Relaxed crystal structures

HfZrO4 (P21), relaxed in r2SCAN+rVV10:
{"group": "P2_1", "cell": {"a": 5.039, "b": 5.063, "c": 5.252, "beta": 90.02}, "sites": [["Hf", "2a", 0.2318, 0, 0.0321], ["Zr", "2a", 0.2336, 0.5012, 0.4685], ["O", "2a", 0.0386, 0.2497, 0.735], ["O", "2a", 0.0402, 0.75, 0.7686], ["O", "2a", 0.4257, 0.1352, 0.3678], ["O", "2a", 0.4315, 0.6398, 0.1313]]}

ZrGe2O6 (P-31m), relaxed in r2SCAN+rVV10:
{"group": "P-31m", "cell": {"a": 4.863, "c": 4.565}, "sites": [["Zr", "1a", 0, 0, 0], ["Ge", "2d", "1/3", "2/3", 0.5], ["O", "6k", 0.353, 0, 0.273]]}

PbZrO4 (Cmmm), relaxed in r2SCAN+rVV10:
{"group": "Cmmm", "cell": {"a": 6.948, "b": 6.991, "c": 3.301}, "sites": [["Pb", "2a", 0, 0, 0], ["Zr", "2c", 0.5, 0, 0.5], ["O", "4g", 0.3121, 0, 0], ["O", "4j", 0, 0.1999, 0.5]]}

ZrGe2O6 (Pbcn), relaxed in r2SCAN+rVV10:
{"group": "Pbcn", "cell": {"a": 13.686, "b": 5.232, "c": 4.958}, "sites": [["Zr", "4c", 0, 0.2186, 0.25], ["Ge", "8d", 0.1707, 0.3359, 0.8279], ["O", "8d", 0.0908, 0.4309, 0.5354], ["O", "8d", 0.0846, 0.0884, 0.9321], ["O", "8d", 0.2605, 0.1283, 0.6653]]}

SnGe2O6 (Pbcn), relaxed in r2SCAN+rVV10:
{"group": "Pbcn", "cell": {"a": 13.383, "b": 5.435, "c": 4.904}, "sites": [["Sn", "4c", 0, 0.182, 0.25], ["Ge", "8d", 0.1716, 0.3445, 0.774], ["O", "8d", 0.096, 0.4064, 0.4565], ["O", "8d", 0.083, 0.116, 0.9127], ["O", "8d", 0.2556, 0.1199, 0.6052]]}

SnGe2O6 (P-31m), relaxed in r2SCAN+rVV10:
{"group": "P-31m", "cell": {"a": 4.865, "c": 4.409}, "sites": [["Sn", "1a", 0, 0, 0], ["Ge", "2d", "1/3", "2/3", 0.5], ["O", "6k", 0.353, 0, 0.2678]]}
